Relaxed crystal structures

Hg3S2I2 (Imma), relaxed in r2SCAN+rVV10:
{"group": "Imma", "cell": {"a": 9.802, "b": 18.813, "c": 9.497}, "sites": [["Hg", "8h", 0, 0.1132, 0.9611], ["Hg", "8g", 0.25, 0.1024, 0.25], ["Hg", "8i", 0.2652, 0.25, 0.9958], ["S", "16j", 0.245, 0.1221, 0.9961], ["I", "8h", 0, -0.0005, 0.2666], ["I", "4e", 0, 0.25, 0.2625], ["I", "4e", 0, 0.25, 0.7431]]}

Hg3Te2I2 (I212121), relaxed in r2SCAN+rVV10:
{"group": "I2_12_12_1", "cell": {"a": 9.47, "b": 9.751, "c": 10.723}, "sites": [["Hg", "4a", 0.1897, 0, 0.25], ["Hg", "4b", 0.25, 0.7035, 0], ["Hg", "4c", 0, 0.25, 0.7991], ["Te", "8d", 0.2184, 0.2754, 0.2501], ["I", "8d", 0.0142, 0.0071, 0.9843]]}

Hg3Te2I2 (C2), no spin, relaxed in r2SCAN+rVV10:
{"group": "C2", "cell": {"a": 14.328, "b": 9.709, "c": 9.278, "beta": 129.63}, "sites": [["Hg", "2a", 0, 0, 0], ["Hg", "2b", 0, 0.0503, 0.5], ["Hg", "4c", 0.1962, 0.7173, 0.6358], ["Hg", "4c", 0.2144, 0.4613, 0.9701], ["Te", "4c", 0.2395, 0.9485, 0.2722], ["Te", "4c", 0.2394, 0.9922, 0.6988], ["I", "4c", 0.0099, 0.247, 0.7742], ["I", "4c", 0.0257, 0.7111, 0.7728]]}

Hg3Te2I2 (C2), relaxed in r2SCAN+rVV10:
{"group": "C2", "cell": {"a": 14.342, "b": 9.702, "c": 9.292, "beta": 129.7}, "sites": [["Hg", "2a", 0, 0, 0], ["Hg", "2b", 0, 0.0502, 0.5], ["Hg", "4c", 0.1961, 0.717, 0.6357], ["Hg", "4c", 0.2143, 0.4609, 0.9699], ["Te", "4c", 0.2395, 0.9482, 0.2719], ["Te", "4c", 0.2394, 0.9921, 0.6995], ["I", "4c", 0.0097, 0.2468, 0.7739], ["I", "4c", 0.0256, 0.7109, 0.7726]]}

Hg3Po2Cl2 (I213), relaxed in r2SCAN+rVV10:
{"group": "I2_13", "cell": {"a": 9.411}, "sites": [["Hg", "12b", 0.3109, 0, 0.25], ["Po", "8a", 0.2919, 0.2919, 0.2919], ["Cl", "8a", 0.0275, 0.0275, 0.0275]]}

Hg3Te2I2 (C2), relaxed in r2SCAN:
{"group": "C2", "cell": {"a": 14.522, "b": 10.067, "c": 9.45, "beta": 130.37}, "sites": [["Hg", "2a", 0, 0, 0], ["Hg", "2b", 0, 0.0354, 0.5], ["Hg", "4c", 0.1903, 0.7046, 0.6367], ["Hg", "4c", 0.2153, 0.4452, 0.968], ["Te", "4c", 0.2387, 0.9458, 0.2695], ["Te", "4c", 0.2383, 0.9695, 0.7046], ["I", "4c", 0.0121, 0.2305, 0.7686], ["I", "4c", 0.0254, 0.6946, 0.7726]]}
